Relaxed structures from a DFT study of interstitial H in a stack of monoclinic HfO2(001) between Ti3AlC(001) electrodes

They can include metastable forms and reference structures, such as a clean host or a free molecule. Learned potentials proposed many of the starting structures, and made any amorphous part.

A periodic cell (Al24C16HHf60O120Ti56, net moment 0.1 μB), relaxed in r2SCAN:
277
Lattice="11.465 0 0 0.1213 11.555 0 -0.1703 -0.0264 27.0617" pbc="T T T"
Al 5.243 0.03 0.017
Ti 5.601 3.115 0.003
Ti 2.569 6.069 0.04
Al 8.356 8.836 0.013
Al 10.981 0.03 0.053
Al 8.266 3.088 0.227
Al 5.413 5.79 0.21
Al 2.519 8.809 0.175
Ti 1.049 1.575 1.832
Ti 6.85 10.212 1.836
Ti 3.877 1.575 1.862
Ti 1.089 4.417 1.882
Ti 9.695 7.314 1.928
C 2.436 0.116 1.978
C 8.181 0.102 2.029
Ti 6.723 1.515 2.015
C 11.083 2.991 2.048
Ti 3.9 4.404 2.03
Ti 1.044 7.273 2.048
Ti 6.876 7.361 1.986
C 5.404 8.761 1.991
C 11.144 8.767 2.012
Ti 4.015 10.239 2.014
Ti 9.694 10.193 1.976
Ti 9.644 1.537 2.054
C 5.349 2.994 2.091
Ti 9.714 4.48 2.127
C 2.512 5.877 2.107
C 8.255 5.881 2.072
Ti 3.975 7.305 2.131
Ti 1.105 10.229 2.065
Ti 6.803 4.447 2.23
Ti 8.089 0.018 4.106
Al 5.303 0.1 4.119
Al 11.046 0.117 4.094
Ti 2.492 0.213 4.091
Al 2.48 2.982 4.134
Ti 11.202 3.031 4.143
Ti 11.052 8.688 4.111
Al 2.541 8.766 4.117
Ti 5.5 8.847 4.1
Al 8.267 8.764 4.115
Ti 5.252 2.9 4.174
Al 8.223 2.972 4.154
Ti 2.433 5.765 4.181
Al 5.376 5.886 4.172
Al 11.115 5.873 4.168
Ti 8.311 5.975 4.203
Ti 9.624 1.534 6.124
Ti 1.101 10.216 6.085
C 2.443 0.098 6.21
C 8.18 0.088 6.188
C 11.071 2.984 6.238
Ti 6.81 4.42 6.179
Ti 3.959 7.325 6.155
C 5.405 8.772 6.181
C 11.131 8.759 6.207
Ti 9.671 10.157 6.17
Ti 4.04 10.275 6.218
Ti 6.693 1.454 6.286
Ti 1.061 1.577 6.293
C 5.363 2.974 6.274
Ti 3.903 4.405 6.281
Ti 9.712 4.482 6.26
C 2.514 5.879 6.289
Ti 1.028 7.261 6.28
Ti 6.865 7.358 6.287
Ti 3.877 1.557 6.387
C 8.235 5.882 6.363
Ti 9.662 7.344 6.411
Ti 6.864 10.188 6.379
Ti 1.088 4.403 6.46
Al 10.959 0.043 8.007
Al 8.239 2.922 8.046
Al 2.556 8.851 8.009
Al 5.374 5.856 8.127
Al 5.256 0.064 8.347
Ti 8.229 0.188 8.305
Al 2.574 3.049 8.326
Al 11.069 5.85 8.255
Ti 5.353 8.597 8.265
Ti 11.297 8.916 8.319
Ti 2.279 11.494 8.332
Ti 11.053 2.766 8.375
Ti 5.32 3.184 8.354
Ti 2.621 6.148 8.434
Ti 8.218 5.511 8.517
Al 8.385 8.918 8.451
H 0.741 11.003 9.527
O 3.639 3.233 9.904
O 2.489 0.855 9.99
O 10.418 5.87 9.984
O 5.732 8.275 10.139
O 8.012 0.944 10.161
O 0.211 2.355 10.315
O 11.295 8.683 10.275
O 5.26 11.486 10.299
O 7.607 4.845 10.503
O 2.56 6.735 10.455
Hf 6.429 6.452 10.886
Hf 1.83 8.551 10.869
Hf 4.077 1.575 11.031
Hf 10.979 4.123 10.967
Hf 7.789 2.86 11.092
Hf 8.842 10.94 11.082
Hf 0.895 0.644 11.247
Hf 3.228 4.956 11.2
Hf 10.152 7.395 11.329
Hf 5.451 9.784 11.382
O 5.85 2.529 11.492
O 10.424 0.111 11.685
O 1.265 4.664 11.711
O 8.141 7.244 11.652
O 3.504 9.413 11.679
O 5.115 5.386 12.087
O 9.633 3.107 12.15
O 7.364 10.052 12.243
O 2.761 0.767 12.432
O 0.584 7.618 12.386
O 3.564 3.176 12.548
O 1.262 10.188 12.486
O 10.424 5.598 12.584
O 5.858 7.865 12.648
O 8.129 0.913 12.65
O 9.73 8.756 12.912
O 0.501 1.679 13.043
O 7.408 3.867 13.049
O 2.89 6.073 13.121
O 5.119 10.845 13.168
Hf 5.442 3.557 13.44
Hf 9.985 1.24 13.504
Hf 0.889 5.84 13.541
Hf 7.737 8.197 13.497
Hf 3.097 10.464 13.533
Hf 9.107 4.559 13.883
Hf 4.555 6.856 13.916
Hf 0.027 9.182 13.89
Hf 6.92 11.514 13.935
Hf 2.254 2.238 13.975
O 5.826 1.739 14.246
O 1.317 4.019 14.333
O 8.246 6.398 14.284
O 3.596 8.631 14.291
O 10.596 11.013 14.325
O 10.021 2.882 14.838
O 5.479 5.164 14.829
O 0.931 7.475 14.933
O 7.814 9.812 14.875
O 3.121 0.521 14.969
O 8.493 0.808 15.194
O 3.917 3.119 15.17
O 10.838 5.428 15.178
O 6.285 7.746 15.202
O 1.677 10.04 15.17
O 8.09 4.266 15.714
O 10.378 8.83 15.674
O 1.167 1.914 15.775
O 3.586 6.576 15.808
O 5.928 11.222 15.805
Hf 4.801 1.429 16.134
Hf 0.25 3.743 16.133
Hf 7.166 6.065 16.129
Hf 9.5 10.669 16.121
Hf 2.595 8.346 16.151
Hf 8.554 2.449 16.523
Hf 3.993 4.731 16.549
Hf 10.902 7.057 16.549
Hf 1.656 0.108 16.584
Hf 6.336 9.374 16.559
O 6.543 2.176 16.888
O 1.986 4.474 16.908
O 4.326 9.115 16.904
O 11.235 11.322 16.948
O 8.894 6.719 16.964
O 10.435 2.71 17.471
O 5.89 5.035 17.505
O 1.33 7.325 17.535
O 8.235 9.647 17.52
O 3.558 0.399 17.551
O 8.839 0.562 17.777
O 4.271 2.856 17.772
O 11.188 5.184 17.802
O 6.63 7.495 17.808
O 2.069 9.787 17.83
O 8.178 3.5 18.349
O 1.281 1.109 18.407
O 3.636 5.692 18.441
O 10.529 8.12 18.36
O 5.966 10.341 18.424
Hf 10.728 0.831 18.744
Hf 6.175 3.158 18.73
Hf 1.622 5.45 18.768
Hf 8.521 7.785 18.781
Hf 3.965 10.076 18.787
Hf 3.025 1.817 19.184
Hf 9.897 4.183 19.16
Hf 5.367 6.472 19.192
Hf 0.789 8.76 19.203
Hf 7.706 11.087 19.176
O 6.648 1.344 19.527
O 2.018 3.583 19.505
O 4.363 8.235 19.541
O 11.371 10.59 19.616
O 9.072 6.034 19.676
O 10.78 2.5 20.04
O 1.685 7.082 20.136
O 3.914 0.137 20.15
O 6.29 4.777 20.16
O 8.596 9.408 20.157
O 4.704 2.74 20.346
O 9.268 0.408 20.368
O 0.153 5.028 20.448
O 7.035 7.354 20.415
O 2.476 9.644 20.535
O 8.803 3.851 20.949
O 11.159 8.415 21.011
O 6.663 10.807 21.01
O 1.976 1.482 21.073
O 4.379 6.177 21.061
Hf 5.546 1.011 21.337
Hf 1.015 3.305 21.34
Hf 7.932 5.658 21.442
Hf 3.413 7.945 21.437
Hf 10.302 10.287 21.403
Hf 9.248 2.048 21.721
Hf 4.866 4.325 21.795
Hf 0.243 6.642 21.823
Hf 7.117 8.997 21.833
Hf 2.479 11.226 21.92
O 2.814 3.949 22.113
O 7.291 1.64 22.226
O 5.103 8.738 22.206
O 0.523 10.897 22.375
O 11.141 2.285 22.515
O 9.74 5.959 22.507
O 2.114 6.861 22.67
O 4.252 0.034 22.781
O 6.689 4.641 22.831
O 9.078 9.224 22.766
O 9.568 0.229 22.944
O 5.04 2.455 22.891
O 7.435 7.196 22.97
O 0.554 4.725 23.127
O 2.853 9.34 23.288
O 8.864 3.144 23.575
O 11.331 7.76 23.612
O 4.438 5.31 23.666
O 6.79 10.073 23.677
O 1.945 0.713 23.859
Hf 2.493 4.874 23.928
Hf -0.06 0.843 23.97
Hf 6.979 2.539 24.09
Hf 9.318 7.37 24.062
Hf 4.808 9.792 24.111
Hf 3.777 1.585 24.321
Hf 10.326 4.286 24.274
Hf 6.134 6.182 24.429
Hf 8.657 10.668 24.38
Hf 1.621 8.145 24.496
O 5.322 7.98 24.87
O 7.622 0.81 24.96
O 2.649 3.2 25.02
O 8.156 5.983 25.026
O 11.135 2.587 25.06
O 2.238 6.392 25.175
O 5.353 2.374 25.306
O 10.582 11.222 25.309
O 9.048 8.854 25.422
O 4.291 11.453 25.411
Al 2.388 3.026 26.949
Al 10.864 5.807 26.947
Ti 5.145 8.489 26.908
Ti 2.501 11.434 26.942
Ti 7.886 0.366 26.991
Ti 10.852 3.013 26.962
Ti 7.961 5.678 26.981
Ti 11.008 8.715 26.972

A periodic cell (Al24C16HHf60O120Ti56, net moment 0.7 μB), relaxed in r2SCAN:
277
Lattice="11.465 0 0 0.1213 11.555 0 -0.1703 -0.0264 27.0617" pbc="T T T"
Al 5.227 0.024 0.016
Ti 5.586 3.107 0.002
Ti 2.547 6.059 0.045
Al 8.343 8.831 0.009
Al 10.968 0.019 0.05
Al 8.251 3.083 0.23
Al 5.395 5.783 0.205
Al 2.5 8.798 0.179
Ti 1.025 1.559 1.835
Ti 6.837 10.199 1.832
Ti 3.854 1.569 1.862
Ti 1.078 4.398 1.889
Ti 9.67 7.31 1.926
C 2.418 0.107 1.981
C 8.164 0.094 2.023
Ti 6.7 1.502 2.014
Ti 3.886 4.399 2.028
Ti 6.853 7.347 1.987
C 5.385 8.751 1.988
C 11.126 8.757 2.012
Ti 4.001 10.234 2.014
Ti 9.683 10.189 1.975
Ti 9.622 1.532 2.054
C 5.331 2.985 2.089
C 11.067 2.98 2.055
Ti 9.703 4.475 2.13
C 2.493 5.865 2.119
C 8.237 5.872 2.071
Ti 1.019 7.254 2.052
Ti 3.95 7.299 2.133
Ti 1.094 10.212 2.069
Ti 6.788 4.435 2.23
Ti 8.074 0.009 4.098
Al 5.284 0.094 4.112
Al 11.029 0.106 4.088
Ti 2.474 0.199 4.095
Al 2.46 2.968 4.141
Ti 11.035 8.672 4.11
Al 2.516 8.751 4.115
Ti 5.476 8.84 4.096
Al 8.248 8.757 4.112
Ti 5.227 2.897 4.171
Al 8.207 2.962 4.153
Ti 11.187 3.023 4.152
Ti 2.408 5.741 4.196
Al 5.351 5.874 4.17
Al 11.098 5.86 4.171
Ti 8.296 5.966 4.2
Ti 9.605 1.519 6.128
Ti 3.919 7.325 6.143
Ti 1.085 10.196 6.075
C 2.417 0.082 6.221
C 8.156 0.079 6.181
Ti 6.794 4.407 6.165
C 11.112 8.743 6.203
C 5.377 8.762 6.177
Ti 9.662 10.159 6.166
Ti 4.029 10.278 6.204
Ti 6.667 1.445 6.263
Ti 1.021 1.54 6.284
C 5.341 2.967 6.271
C 11.055 2.974 6.255
Ti 3.893 4.399 6.306
Ti 9.701 4.477 6.263
C 2.49 5.853 6.314
Ti 0.988 7.222 6.29
Ti 6.832 7.344 6.271
Ti 3.842 1.562 6.387
C 8.211 5.872 6.356
Ti 9.627 7.341 6.401
Ti 6.843 10.176 6.361
Ti 1.102 4.346 6.547
Al 8.196 2.899 8.034
Al 2.517 8.848 7.984
Al 10.967 0.009 8.07
Al 5.358 5.881 8.117
Al 5.251 0.075 8.325
Ti 8.232 0.163 8.291
Al 11.042 5.844 8.253
Ti 5.311 8.606 8.257
Ti 11.203 8.886 8.311
Ti 2.323 11.534 8.342
Ti 10.98 2.703 8.388
Ti 5.311 3.217 8.353
Al 8.343 8.922 8.414
Al 2.537 2.855 8.483
Ti 8.17 5.481 8.502
Ti 2.594 6.198 8.461
O 2.386 1.359 9.824
O 3.834 3.363 9.895
O 10.453 5.902 9.994
O 5.757 8.307 10.125
H 1.751 10.611 10.087
O 8.017 0.949 10.154
O 0.082 2.375 10.315
O 11.27 8.761 10.286
O 5.17 11.489 10.265
O 2.534 6.772 10.447
O 7.597 4.854 10.497
Hf 6.445 6.483 10.88
Hf 1.819 8.664 10.858
Hf 4.094 1.632 10.99
Hf 10.979 4.159 10.974
Hf 0.884 0.647 11.145
Hf 7.793 2.871 11.098
Hf 8.872 10.959 11.074
Hf 3.237 5.019 11.199
Hf 10.184 7.419 11.337
Hf 5.462 9.806 11.379
O 5.87 2.491 11.545
O 8.167 7.27 11.632
O 10.454 0.112 11.697
O 1.281 4.66 11.708
O 3.541 9.379 11.711
O 5.128 5.409 12.075
O 9.63 3.146 12.162
O 7.387 10.073 12.222
O 2.764 0.731 12.299
O 0.608 7.633 12.373
O 3.567 3.179 12.527
O 1.274 10.178 12.536
O 8.166 0.925 12.646
O 10.441 5.62 12.59
O 5.883 7.882 12.64
O 9.747 8.767 12.92
O 0.525 1.69 12.992
O 7.407 3.893 13.045
O 2.906 6.086 13.118
O 5.141 10.874 13.155
Hf 5.445 3.565 13.441
Hf 10.021 1.249 13.5
Hf 0.905 5.856 13.539
Hf 7.757 8.212 13.493
Hf 3.112 10.473 13.519
Hf 2.249 2.245 13.924
Hf 9.114 4.568 13.879
Hf 4.572 6.88 13.914
Hf 0.045 9.189 13.902
Hf 6.939 11.534 13.928
O 5.857 1.76 14.258
O 1.331 4.027 14.322
O 8.257 6.413 14.278
O 3.62 8.651 14.304
O 10.617 11.028 14.334
O 10.035 2.892 14.832
O 5.49 5.183 14.822
O 3.125 0.549 14.913
O 0.942 7.484 14.931
O 7.827 9.828 14.865
O 8.506 0.818 15.193
O 3.93 3.135 15.152
O 10.854 5.436 15.176
O 6.297 7.761 15.197
O 1.697 10.049 15.184
O 1.167 1.917 15.741
O 8.098 4.274 15.709
O 10.387 8.839 15.685
O 3.593 6.585 15.801
O 5.929 11.23 15.79
Hf 4.809 1.445 16.118
Hf 0.261 3.748 16.124
Hf 7.172 6.075 16.124
Hf 9.509 10.68 16.122
Hf 2.607 8.359 16.155
Hf 8.561 2.458 16.518
Hf 4 4.741 16.538
Hf 1.659 0.124 16.566
Hf 10.91 7.064 16.55
Hf 6.343 9.389 16.553
O 6.549 2.179 16.889
O 1.994 4.477 16.903
O 4.338 9.118 16.909
O 8.902 6.725 16.962
O 11.244 11.329 16.951
O 3.558 0.408 17.524
O 10.442 2.718 17.464
O 5.896 5.043 17.498
O 1.336 7.332 17.535
O 8.24 9.656 17.515
O 8.847 0.57 17.776
O 4.276 2.864 17.762
O 11.196 5.19 17.801
O 6.636 7.502 17.804
O 2.078 9.795 17.834
O 8.184 3.508 18.344
O 1.286 1.126 18.393
O 3.642 5.702 18.434
O 10.534 8.124 18.363
O 5.971 10.358 18.416
Hf 10.736 0.838 18.741
Hf 6.18 3.165 18.724
Hf 1.629 5.457 18.764
Hf 8.526 7.791 18.778
Hf 3.971 10.083 18.782
Hf 3.028 1.827 19.171
Hf 9.903 4.19 19.155
Hf 5.371 6.481 19.186
Hf 0.796 8.767 19.201
Hf 7.711 11.096 19.173
O 6.655 1.354 19.528
O 2.024 3.591 19.503
O 4.369 8.245 19.541
O 11.378 10.598 19.617
O 9.075 6.04 19.674
O 10.785 2.508 20.037
O 3.917 0.149 20.136
O 1.689 7.088 20.136
O 6.292 4.785 20.155
O 8.599 9.416 20.154
O 4.707 2.747 20.34
O 9.272 0.414 20.367
O 0.157 5.034 20.447
O 7.039 7.361 20.413
O 2.48 9.65 20.536
O 8.805 3.855 20.946
O 11.164 8.421 21.012
O 6.662 10.812 21.006
O 1.974 1.485 21.064
O 4.38 6.182 21.057
Hf 5.547 1.017 21.331
Hf 1.016 3.309 21.335
Hf 7.933 5.662 21.436
Hf 3.414 7.949 21.435
Hf 10.302 10.291 21.4
Hf 9.246 2.053 21.717
Hf 4.866 4.33 21.789
Hf 0.243 6.646 21.821
Hf 7.118 9.002 21.828
Hf 2.476 11.233 21.914
O 2.814 3.951 22.111
O 7.29 1.644 22.224
O 5.105 8.741 22.205
O 0.521 10.901 22.375
O 11.139 2.292 22.515
O 9.74 5.963 22.505
O 2.114 6.863 22.671
O 4.25 0.037 22.775
O 6.687 4.645 22.828
O 9.078 9.226 22.765
O 9.566 0.233 22.941
O 5.038 2.457 22.888
O 7.433 7.199 22.967
O 0.555 4.727 23.126
O 2.852 9.34 23.288
O 8.861 3.148 23.575
O 11.329 7.76 23.616
O 4.436 5.311 23.664
O 6.79 10.075 23.675
O 1.941 0.715 23.856
Hf 2.493 4.873 23.926
Hf -0.064 0.844 23.965
Hf 6.975 2.541 24.087
Hf 9.314 7.37 24.059
Hf 4.806 9.793 24.105
Hf 3.774 1.584 24.317
Hf 10.329 4.281 24.271
Hf 6.13 6.186 24.423
Hf 8.656 10.67 24.378
Hf 1.621 8.141 24.494
O 5.316 7.983 24.87
O 7.618 0.811 24.957
O 2.644 3.199 25.02
O 8.145 5.994 25.032
O 11.131 2.583 25.064
O 2.231 6.387 25.178
O 5.348 2.369 25.304
O 10.582 11.219 25.303
O 9.045 8.853 25.423
O 4.284 11.45 25.407
Al 2.373 3.018 26.949
Ti 5.128 8.483 26.908
Ti 2.486 11.423 26.942
Ti 7.868 0.361 26.988
Ti 10.838 3.005 26.967
Ti 7.944 5.672 26.981
Al 10.85 5.796 26.952
Ti 10.991 8.702 26.973

A periodic cell (Al24C16HHf60O120Ti56), relaxed in r2SCAN:
277
Lattice="11.465 0 0 0.1213 11.555 0 -0.1703 -0.0264 27.0617" pbc="T T T"
Al 5.226 0.04 0.009
Ti 2.546 6.077 0.036
Al 8.339 8.844 0.009
Al 10.963 0.034 0.055
Al 8.245 3.095 0.22
Al 5.389 5.799 0.207
Al 2.493 8.817 0.171
Ti 1.026 1.585 1.829
Ti 3.854 1.581 1.846
Ti 6.826 10.222 1.824
Ti 1.059 4.428 1.875
Ti 9.675 7.318 1.923
C 2.412 0.122 1.956
C 8.159 0.112 2.018
Ti 6.703 1.527 2.011
Ti 9.623 1.545 2.047
C 11.059 2.999 2.05
Ti 3.87 4.41 2.024
Ti 1.019 7.281 2.042
Ti 6.856 7.374 1.98
C 5.38 8.769 1.981
C 11.12 8.774 2.017
Ti 3.992 10.246 2.002
Ti 9.67 10.198 1.977
C 5.324 3.003 2.079
Ti 9.69 4.487 2.113
C 2.486 5.885 2.102
C 8.231 5.889 2.063
Ti 3.949 7.314 2.123
Ti 1.081 10.236 2.069
Ti 6.776 4.458 2.23
Ti 8.068 0.028 4.093
Al 5.278 0.104 4.097
Al 11.022 0.132 4.084
Ti 2.476 0.224 4.062
Al 2.439 2.996 4.12
Al 5.336 5.903 4.15
Ti 11.033 8.688 4.12
Al 2.517 8.77 4.109
Al 8.246 8.777 4.111
Ti 5.475 8.862 4.09
Ti 5.206 2.905 4.157
Al 8.202 2.984 4.151
Ti 11.159 3.05 4.151
Ti 2.389 5.78 4.175
Al 11.084 5.878 4.176
Ti 8.294 5.986 4.183
Ti 1.076 10.225 6.046
Ti 9.614 1.535 6.14
Ti 6.733 4.459 6.117
C 2.413 0.111 6.159
C 8.154 0.105 6.178
Ti 6.653 1.46 6.228
Ti 3.931 7.333 6.15
C 5.373 8.782 6.172
C 11.1 8.771 6.235
Ti 9.662 10.189 6.165
Ti 4.013 10.282 6.202
Ti 1.034 1.587 6.264
C 5.32 2.98 6.254
C 11.048 3.001 6.266
Ti 3.848 4.401 6.261
Ti 9.66 4.48 6.308
C 2.479 5.892 6.282
C 8.2 5.892 6.304
Ti 1.001 7.282 6.299
Ti 6.837 7.379 6.259
Ti 3.845 1.556 6.379
Ti 9.639 7.347 6.429
Ti 6.834 10.206 6.35
Ti 1.041 4.432 6.47
Al 8.109 2.929 7.956
Al 2.511 8.882 8.02
Al 10.991 0.048 8.083
Al 5.328 5.858 8.108
Ti 2.233 -0.008 8.271
Al 5.266 0.066 8.332
Ti 8.24 0.194 8.287
Al 2.518 3.067 8.321
Ti 5.311 3.18 8.332
Al 11.033 5.848 8.286
Ti 5.331 8.601 8.253
Ti 10.926 2.774 8.422
Ti 8.074 5.558 8.424
Ti 2.594 6.162 8.426
Al 8.346 8.949 8.398
Ti 11.253 8.969 8.367
H 9.589 3.273 9.753
O 3.563 3.206 9.911
O 2.505 0.68 10.019
O 10.603 5.843 10.059
O 5.736 8.265 10.127
O 8.061 0.967 10.152
O 11.275 8.656 10.311
O 5.297 11.478 10.286
O 0.354 2.358 10.36
O 7.687 4.896 10.434
O 2.568 6.725 10.446
Hf 6.455 6.458 10.877
Hf 1.836 8.544 10.874
Hf 4.085 1.563 11.01
Hf 7.837 2.903 11.041
Hf 11.018 4.065 11.038
Hf 8.861 10.97 11.088
Hf 3.245 4.95 11.205
Hf 0.893 0.636 11.264
O 5.875 2.533 11.441
Hf 10.201 7.337 11.375
Hf 5.473 9.779 11.374
O 8.175 7.268 11.621
O 10.436 0.11 11.736
O 3.524 9.402 11.672
O 1.315 4.657 11.757
O 5.143 5.383 12.06
O 9.656 3.088 12.236
O 7.396 10.044 12.229
O 2.783 0.773 12.438
O 0.62 7.602 12.413
O 3.603 3.169 12.548
O 1.281 10.173 12.484
O 10.461 5.571 12.627
O 5.889 7.861 12.641
O 8.15 0.889 12.657
O 9.76 8.72 12.947
O 7.428 3.9 12.995
O 0.522 1.664 13.066
O 2.929 6.069 13.13
O 5.142 10.838 13.158
Hf 5.479 3.55 13.416
Hf 9.997 1.235 13.534
Hf 7.768 8.192 13.496
Hf 3.118 10.458 13.526
Hf 0.932 5.828 13.566
Hf 9.127 4.539 13.902
Hf 4.587 6.859 13.919
Hf 0.052 9.171 13.908
Hf 6.937 11.506 13.934
Hf 2.286 2.232 13.981
O 5.857 1.74 14.24
O 8.263 6.388 14.278
O 3.622 8.63 14.295
O 10.617 10.998 14.342
O 1.344 4.008 14.355
O 5.5 5.156 14.815
O 10.043 2.872 14.88
O 7.834 9.805 14.873
O 3.146 0.511 14.969
O 0.957 7.467 14.953
O 8.511 0.8 15.202
O 3.939 3.11 15.175
O 10.862 5.416 15.2
O 6.305 7.741 15.202
O 1.7 10.035 15.172
O 8.086 4.246 15.708
O 10.403 8.82 15.693
O 1.195 1.906 15.787
O 3.614 6.573 15.813
O 5.945 11.216 15.801
Hf 4.82 1.425 16.133
Hf 7.182 6.058 16.126
Hf 9.522 10.659 16.129
Hf 0.271 3.731 16.15
Hf 2.617 8.34 16.156
Hf 8.573 2.438 16.538
Hf 4.011 4.724 16.546
Hf 1.675 0.1 16.587
Hf 10.923 7.046 16.561
Hf 6.354 9.369 16.559
O 6.56 2.164 16.895
O 2.007 4.473 16.916
O 4.346 9.112 16.907
O 8.91 6.706 16.967
O 11.253 11.318 16.957
O 10.453 2.703 17.492
O 5.906 5.03 17.501
O 1.35 7.319 17.546
O 8.251 9.64 17.523
O 3.576 0.396 17.551
O 8.856 0.556 17.783
O 4.287 2.851 17.774
O 11.208 5.176 17.816
O 6.645 7.489 17.807
O 2.086 9.781 17.833
O 1.298 1.098 18.416
O 8.193 3.501 18.352
O 3.655 5.683 18.445
O 10.543 8.109 18.37
O 5.982 10.339 18.424
Hf 6.188 3.154 18.731
Hf 10.746 0.825 18.752
Hf 1.642 5.446 18.775
Hf 8.534 7.778 18.782
Hf 3.981 10.073 18.787
Hf 3.04 1.814 19.185
Hf 9.914 4.178 19.169
Hf 5.381 6.47 19.191
Hf 0.804 8.754 19.207
Hf 7.72 11.084 19.178
O 6.663 1.342 19.532
O 2.029 3.576 19.51
O 4.374 8.231 19.541
O 11.383 10.582 19.621
O 9.085 6.029 19.683
O 10.794 2.494 20.054
O 1.698 7.077 20.144
O 3.926 0.134 20.151
O 6.301 4.774 20.161
O 8.607 9.403 20.16
O 4.717 2.737 20.346
O 9.281 0.403 20.373
O 7.047 7.351 20.415
O 0.165 5.023 20.455
O 2.487 9.641 20.536
O 8.813 3.846 20.955
O 11.171 8.41 21.016
O 6.674 10.805 21.012
O 1.989 1.479 21.081
O 4.393 6.176 21.064
Hf 5.557 1.009 21.337
Hf 1.025 3.3 21.344
Hf 7.941 5.654 21.442
Hf 3.423 7.941 21.436
Hf 10.31 10.28 21.405
Hf 9.256 2.043 21.725
Hf 4.874 4.322 21.792
Hf 0.251 6.637 21.827
Hf 7.126 8.994 21.83
Hf 2.486 11.22 21.92
O 2.823 3.95 22.113
O 7.299 1.639 22.229
O 5.111 8.74 22.204
O 0.529 10.893 22.379
O 11.147 2.288 22.527
O 9.746 5.955 22.514
O 2.122 6.862 22.674
O 4.258 0.034 22.78
O 6.695 4.638 22.834
O 9.084 9.22 22.771
O 9.574 0.226 22.946
O 5.047 2.453 22.89
O 7.439 7.194 22.967
O 0.564 4.724 23.127
O 2.859 9.341 23.286
O 8.868 3.142 23.58
O 11.334 7.756 23.619
O 4.443 5.306 23.666
O 6.796 10.07 23.676
O 1.948 0.702 23.872
Hf 2.5 4.876 23.927
Hf -0.056 0.835 23.972
Hf 6.98 2.543 24.09
Hf 9.32 7.367 24.065
Hf 4.813 9.796 24.105
Hf 3.777 1.586 24.315
Hf 10.339 4.273 24.269
Hf 6.131 6.189 24.424
Hf 8.659 10.668 24.381
Hf 1.624 8.149 24.493
O 5.315 7.984 24.867
O 7.618 0.81 24.956
O 2.642 3.199 25.015
O 8.139 6.003 25.036
O 11.139 2.577 25.067
O 2.231 6.393 25.173
O 5.349 2.377 25.303
O 10.582 11.217 25.311
O 9.05 8.854 25.427
O 4.293 11.454 25.404
Al 2.367 3.033 26.94
Al 10.842 5.811 26.935
Ti 5.123 8.495 26.901
Ti 2.481 11.441 26.928
Ti 7.868 0.373 26.984
Ti 10.835 3.013 26.962
Ti 7.934 5.685 26.98
Ti 10.985 8.724 26.971
Ti 5.413 3.101 27.056
